Relaxed surfaces of KMoNbO6 (P4bm)

Miller indices refer to the conventional cell with roughly a = 7.9 Å, c = 7.9 Å. A slab's termination, or an adsorbate's site, needn't be the most stable one. Unless it was free, the lattice is the bulk crystal's, which may come from another functional.

A (001) slab (8 K, 8 Mo, 8 Nb and 48 O atoms), relaxed in r2SCAN+rVV10 with the first 32 atoms held:
72
Lattice="7.7962 0 0 0 7.7962 0 0 0 31.6331" pbc="T T F"
Nb 2.04 1.858 13.626
Nb 5.938 2.04 13.626
Nb 1.858 5.756 13.626
Nb 5.756 5.938 13.626
O 5.846 0.022 13.977
O 0.022 1.95 13.977
O 3.92 1.948 13.977
O 1.948 3.876 13.977
O 5.848 3.92 13.977
O 3.876 5.848 13.977
O 7.774 5.846 13.977
O 1.95 7.774 13.977
K 0 0 15.838
K 3.898 0 15.795
K 0 3.898 15.795
K 3.898 3.898 15.838
O 1.986 1.912 16.159
O 5.884 1.986 16.159
O 1.912 5.81 16.159
O 5.81 5.884 16.159
Mo 5.654 1.756 17.924
Mo 1.756 2.142 17.924
Mo 6.04 5.654 17.924
Mo 2.142 6.04 17.924
O 5.837 0.008 17.985
O 3.906 1.939 17.985
O 0.008 1.959 17.985
O 1.939 3.89 17.985
O 5.857 3.906 17.985
O 7.788 5.837 17.985
O 3.89 5.857 17.985
O 1.959 7.788 17.985
K 0 0 7.683
K 3.898 3.898 7.683
O 1.965 1.933 8.087
O 5.864 1.965 8.087
O 1.933 5.831 8.087
O 5.831 5.864 8.087
Mo 5.633 1.735 9.792
Mo 1.735 2.163 9.792
Mo 6.061 5.633 9.792
Mo 2.163 6.061 9.792
O 1.945 0.009 9.942
O 7.787 1.945 9.942
O 3.889 1.954 9.942
O 1.954 3.907 9.942
O 5.843 3.889 9.942
O 3.907 5.843 9.942
O 0.009 5.852 9.942
O 5.852 7.787 9.942
O 2.012 1.887 11.857
O 5.91 2.012 11.857
O 1.887 5.785 11.857
O 5.785 5.91 11.857
O 2.006 1.893 19.982
O 5.904 2.006 19.982
O 1.893 5.791 19.982
O 5.791 5.904 19.982
Nb 1.991 1.907 21.751
Nb 5.889 1.991 21.751
Nb 1.907 5.805 21.751
Nb 5.805 5.889 21.751
O 5.836 0.006 22.263
O 3.904 1.938 22.263
O 0.006 1.961 22.263
O 1.938 3.892 22.263
O 5.859 3.904 22.263
O 7.79 5.836 22.263
O 3.892 5.859 22.263
O 1.961 7.79 22.263
K 3.898 0 23.941
K 0 3.898 23.941

A (110) slab (12 K, 12 Mo, 12 Nb and 72 O atoms), relaxed in r2SCAN+rVV10 with the first 46 atoms held:
108
Lattice="8.0578 0 0 0 11.0255 0 0 0 32.0982" pbc="T T F"
Mo 2.094 8.269 13.02
O 0.329 2.756 13.241
O 4.027 2.756 13.18
Nb 5.854 2.756 13.164
K 0.008 0 13.293
K 0.008 5.513 13.293
O 0.329 8.269 13.345
O 4.027 8.269 13.405
Nb 5.854 8.269 13.422
Mo 2.094 2.756 13.566
O 2.155 1.391 14.672
O 6.205 1.394 14.656
O 2.155 4.122 14.672
O 6.205 4.119 14.656
O 2.155 6.892 14.684
O 6.205 6.876 14.687
O 2.155 9.646 14.684
O 6.205 9.662 14.687
O 0.329 0.052 16.049
O 4.027 0.113 16.049
Nb 5.854 0.129 16.049
K 8.023 2.756 16.049
O 4.027 5.4 16.049
Nb 5.854 5.384 16.049
O 0.329 5.461 16.049
Mo 2.094 5.786 16.049
K 8.023 8.269 16.049
Mo 2.094 10.753 16.049
O 2.155 1.391 17.426
O 6.205 1.394 17.442
O 2.155 4.122 17.426
O 6.205 4.119 17.442
O 2.155 6.892 17.414
O 6.205 6.876 17.411
O 2.155 9.646 17.414
O 6.205 9.662 17.411
Mo 2.094 2.756 18.533
O 4.027 8.269 18.693
Nb 5.854 8.269 18.677
K 0.008 0 18.805
K 0.008 5.513 18.805
O 0.329 8.269 18.753
O 0.329 2.756 18.857
O 4.027 2.756 18.918
Nb 5.854 2.756 18.934
Mo 2.094 8.269 19.078
O 4.288 2.913 7.309
K 7.716 5.047 7.399
O 3.847 8.117 7.407
Nb 4.699 2.7 8.96
O 1.744 4.598 8.971
O 6.159 3.859 9.118
Mo 3.633 8.286 9.067
O 5.648 1.013 9.228
O 2.601 9.775 9.333
O 2.783 1.565 9.417
O 2.113 7.128 9.441
O 5.175 9.14 9.633
O 7.308 6.077 9.711
O 4.32 6.527 9.861
O 0.429 0.118 10.212
K 0.018 8.438 10.163
O 4.017 4.169 10.313
Mo 2.549 5.365 10.271
K 0.106 2.823 10.353
Mo 2.151 0.337 10.523
Nb 5.879 5.526 10.589
Nb 5.678 10.843 10.764
O 4.005 10.961 11.294
O 1.82 4.483 11.638
O 2.027 1.435 11.941
O 6.249 1.359 11.9
O 6.31 4.099 11.898
O 2.282 6.921 11.916
O 2.017 9.646 11.913
O 6.048 6.82 11.977
O 6.432 9.556 11.962
O 6.048 6.82 20.121
O 6.432 9.556 20.136
O 2.027 1.435 20.157
O 6.249 1.359 20.199
O 6.31 4.099 20.2
O 2.282 6.921 20.182
O 2.017 9.646 20.185
O 1.82 4.483 20.46
O 4.005 10.961 20.805
Nb 5.678 10.843 21.334
Nb 5.879 5.526 21.509
Mo 2.151 0.337 21.575
K 0.106 2.823 21.745
O 4.017 4.169 21.785
Mo 2.549 5.365 21.827
O 0.429 0.118 21.886
K 0.018 8.438 21.935
O 4.32 6.527 22.237
O 7.308 6.077 22.388
O 5.175 9.14 22.465
O 2.783 1.565 22.681
O 2.113 7.128 22.658
O 2.601 9.775 22.765
O 5.648 1.013 22.871
O 6.159 3.859 22.98
Mo 3.633 8.286 23.031
Nb 4.699 2.7 23.138
O 1.744 4.598 23.128
K 7.716 5.047 24.699
O 3.847 8.117 24.691
O 4.288 2.913 24.789

A (001) slab (8 K, 8 Mo, 8 Nb and 48 O atoms), relaxed in r2SCAN+rVV10 with the first 24 atoms held:
72
Lattice="7.7962 0 0 0 7.7962 0 0 0 29.8575" pbc="T T F"
O 2.029 1.869 11.841
O 5.927 2.029 11.841
O 1.869 5.767 11.841
O 5.767 5.927 11.841
Nb 2.04 1.858 13.668
Nb 5.938 2.04 13.668
Nb 1.858 5.756 13.668
Nb 5.756 5.938 13.668
O 5.846 0.022 14.02
O 0.022 1.95 14.02
O 3.92 1.948 14.02
O 1.948 3.876 14.02
O 5.848 3.92 14.02
O 3.876 5.848 14.02
O 7.774 5.846 14.02
O 1.95 7.774 14.02
K 3.898 0 15.838
K 0 3.898 15.838
K 0 0 15.88
K 3.898 3.898 15.88
O 1.986 1.912 16.201
O 5.884 1.986 16.201
O 1.912 5.81 16.201
O 5.81 5.884 16.201
K 3.898 0 7.879
K 0 3.898 7.879
K 0 0 7.962
K 3.898 3.898 7.962
O 2.007 1.891 8.129
O 5.905 2.007 8.129
O 1.891 5.789 8.129
O 5.789 5.905 8.129
Mo 5.688 1.79 9.923
Mo 1.79 2.108 9.923
Mo 6.006 5.688 9.923
Mo 2.108 6.006 9.923
O 5.842 0.014 9.95
O 3.912 1.944 9.95
O 0.014 1.954 9.95
O 1.944 3.884 9.95
O 5.852 3.912 9.95
O 7.782 5.842 9.95
O 3.884 5.852 9.95
O 1.954 7.782 9.95
O 5.838 0.012 18.022
Mo 5.658 1.76 17.978
O 3.91 1.94 18.022
O 0.012 1.958 18.022
Mo 1.76 2.139 17.978
O 1.94 3.886 18.022
O 5.856 3.91 18.022
Mo 6.037 5.658 17.978
O 7.784 5.838 18.022
O 3.886 5.856 18.022
Mo 2.139 6.037 17.978
O 1.958 7.784 18.022
O 2.049 1.849 19.885
O 5.947 2.049 19.885
O 1.849 5.747 19.885
O 5.747 5.947 19.885
Nb 2.082 1.816 21.722
Nb 5.98 2.082 21.722
Nb 1.816 5.714 21.722
Nb 5.714 5.98 21.722
O 5.841 0.025 22.101
O 3.923 1.943 22.101
O 0.025 1.955 22.101
O 1.943 3.873 22.101
O 5.853 3.923 22.101
O 7.771 5.841 22.101
O 3.873 5.853 22.101
O 1.955 7.771 22.101

A (210) slab (16 K, 16 Mo, 16 Nb and 96 O atoms), relaxed in r2SCAN+rVV10 with the first 44 atoms held:
144
Lattice="8.0578 0 0 0 17.4328 0 0 0 29.5272" pbc="T T F"
Mo 2.094 6.015 12.407
K 8.023 0 13.02
O 2.155 4.37 13.026
O 6.205 4.378 13.011
K 0.008 8.716 13.02
O 2.155 13.063 13.015
O 6.205 13.055 13.029
Mo 2.094 11.418 13.633
Mo 2.094 2.356 13.806
O 0.329 2.664 13.908
O 4.027 2.722 13.928
Nb 5.854 2.737 13.933
O 2.155 6.96 13.889
O 6.205 6.963 13.873
O 0.329 11.315 13.941
O 2.155 15.695 13.88
O 6.205 15.68 13.872
O 4.027 11.296 13.999
Nb 5.854 11.291 14.014
O 2.155 0.874 14.751
O 6.205 0.891 14.753
K 8.023 5.23 14.764
O 2.155 9.585 14.776
O 6.205 9.569 14.774
K 0.008 13.946 14.764
O 4.027 16.597 15.528
Nb 5.854 16.602 15.513
O 2.155 3.499 15.638
O 4.027 7.738 15.6
Nb 5.854 7.723 15.595
O 0.329 7.795 15.619
O 2.155 12.198 15.647
O 0.329 16.578 15.586
O 6.205 3.497 15.654
Mo 2.094 8.104 15.722
O 6.205 12.212 15.655
Mo 2.094 16.475 15.894
K 0.008 1.743 16.507
O 2.155 6.09 16.501
O 6.205 6.082 16.516
K 8.023 10.46 16.507
O 2.155 14.83 16.512
O 6.205 14.838 16.498
Mo 2.094 4.444 17.12
O 2.619 4.805 7.476
O 6.826 13.328 7.546
O 5.297 4.715 7.575
K 7.917 10.455 7.592
O 1.38 13.673 7.577
K 7.814 15.857 7.746
O 4.021 13.188 8.376
O 0.106 4.095 8.508
O 1.965 8.662 8.604
O 1.951 17.076 8.621
Mo 1.913 4.088 8.82
O 6.267 0.061 8.912
Nb 6.217 4.134 8.906
O 6.28 8.876 8.868
Mo 2.28 13.057 8.885
Nb 5.852 13.04 8.968
O 2.399 2.368 9.1
O 1.835 11.381 9.19
K 7.976 7.03 9.311
O 5.618 2.568 9.591
O 6.304 11.373 9.563
Mo 2.047 0.62 10.005
Mo 2.072 9.244 10.215
O 2.136 5.073 10.262
O 3.932 9.806 10.29
O 0.361 1.003 10.379
O 6.247 5.34 10.363
Nb 5.793 9.551 10.446
O 1.969 13.982 10.352
O 6.385 14.14 10.357
O 3.879 0.6 10.451
Nb 5.775 0.702 10.47
O 0.349 9.612 10.511
O 2.215 7.754 11.183
K 0.015 12.158 11.343
O 1.993 16.541 11.311
K 0.024 3.398 11.438
O 6.129 7.861 11.362
O 6.146 16.527 11.456
O 4.034 6.046 12.04
O 3.993 14.691 12.035
O 0.339 6.104 12.058
Nb 5.839 6.122 12.146
O 2.161 1.8 12.156
O 6.203 1.817 12.228
O 2.174 10.503 12.154
O 6.186 10.517 12.221
O 0.283 14.722 12.248
Nb 5.825 14.769 12.22
Mo 2.022 15.035 12.262
Mo 2.049 12.944 17.236
O 6.22 8.657 17.349
O 0.289 13.154 17.345
Nb 5.838 13.166 17.305
O 6.142 17.328 17.293
Nb 5.853 4.272 17.393
O 0.335 4.37 17.422
O 2.173 8.707 17.364
O 4.001 13.173 17.433
O 2.139 17.385 17.361
O 4.064 4.473 17.461
O 6.017 2.53 18.075
K 0.035 7.016 18.088
O 6.206 11.379 18.168
K 8.044 15.86 18.227
O 2.27 2.734 18.273
O 2.067 11.404 18.274
O 0.305 1.011 19.048
O 0.395 9.446 19.144
O 3.974 9.706 19.133
Nb 5.87 9.718 19.073
O 6.218 13.915 19.13
O 2.043 14.043 19.133
Nb 5.703 0.933 19.162
O 6.332 5.001 19.2
O 2.211 5.364 19.166
O 3.842 0.644 19.261
Mo 2.005 1.352 19.381
Mo 2.111 9.866 19.408
O 6.021 7.832 20.146
O 6.377 16.659 20.077
O 2.348 8.03 20.343
O 1.757 16.677 20.318
K 7.978 12.392 20.411
Mo 2.064 6.285 20.637
Mo 2.266 15.03 20.614
Nb 5.805 14.998 20.612
O 5.98 1.811 20.652
Nb 6.442 6.115 20.677
O 6.374 10.385 20.655
O 1.958 2.095 20.92
O 1.997 10.666 20.914
O 0.299 6.218 21.184
O 3.978 14.986 21.236
O 1.329 14.316 21.832
O 3.032 5.676 21.876
O 6.769 14.36 21.895
K 7.724 2.903 21.981
K 7.962 9.055 22.014
O 5.736 5.5 22.138

A (100) slab (8 K, 8 Mo, 8 Nb and 48 O atoms), relaxed in r2SCAN+rVV10 with the first 30 atoms held:
72
Lattice="7.7962 0 0 0 8.0578 0 0 0 31.1961" pbc="T T F"
Mo 2.142 2.094 13.456
O 5.81 0.329 13.612
O 3.89 2.155 13.639
O 5.767 4.027 13.569
Nb 5.756 5.854 13.558
O 3.876 6.205 13.648
O 7.774 6.205 13.65
O 1.912 0.329 13.686
O 7.788 2.155 13.659
O 1.869 4.027 13.729
Nb 1.858 5.854 13.74
Mo 6.04 2.094 13.842
K 3.898 0.008 15.598
O 1.939 2.155 15.606
O 5.857 2.155 15.59
O 1.948 6.205 15.62
O 5.848 6.205 15.576
K 0 8.023 15.598
Mo 1.756 2.094 17.354
O 5.884 0.329 17.51
O 0.008 2.155 17.537
O 5.927 4.027 17.467
Nb 5.938 5.854 17.456
O 0.022 6.205 17.546
O 3.92 6.205 17.548
O 1.986 0.329 17.584
O 3.906 2.155 17.557
O 2.029 4.027 17.627
Nb 2.04 5.854 17.638
Mo 5.654 2.094 17.74
K 7.719 0.063 7.476
O 1.87 2.129 7.734
O 5.885 6.351 7.774
O 5.932 3.974 9.275
O 5.901 0.584 9.4
Mo 1.775 2.054 9.432
Nb 5.837 5.881 9.441
O 0.121 6.263 9.526
O 3.87 6.178 9.602
O 1.971 0.274 9.697
O 0.022 2.198 9.711
O 1.962 4.092 9.747
O 3.877 2.27 9.781
Mo 5.635 2.234 9.958
Nb 1.967 5.886 9.952
K 7.758 0.049 11.638
K 3.929 8.047 11.636
O 1.959 2.152 11.719
O 5.841 2.166 11.69
O 1.948 6.217 11.741
O 5.863 6.193 11.655
O 5.822 6.222 19.447
O 5.835 2.147 19.481
O 1.959 2.177 19.504
O 1.955 6.196 19.54
K 3.861 8.05 19.547
K 0.027 0.041 19.566
Mo 2.12 2.216 21.239
Nb 5.799 5.853 21.229
O 5.804 4.053 21.406
O 5.792 0.292 21.483
O 0 2.199 21.534
O 3.872 2.245 21.492
O 7.679 6.205 21.632
O 1.907 0.525 21.727
O 3.979 6.232 21.658
Mo 6.043 2.052 21.772
Nb 1.842 5.901 21.755
O 1.856 3.997 21.877
O 1.982 6.355 23.42
O 5.802 2.135 23.456
K 3.876 0.08 23.62
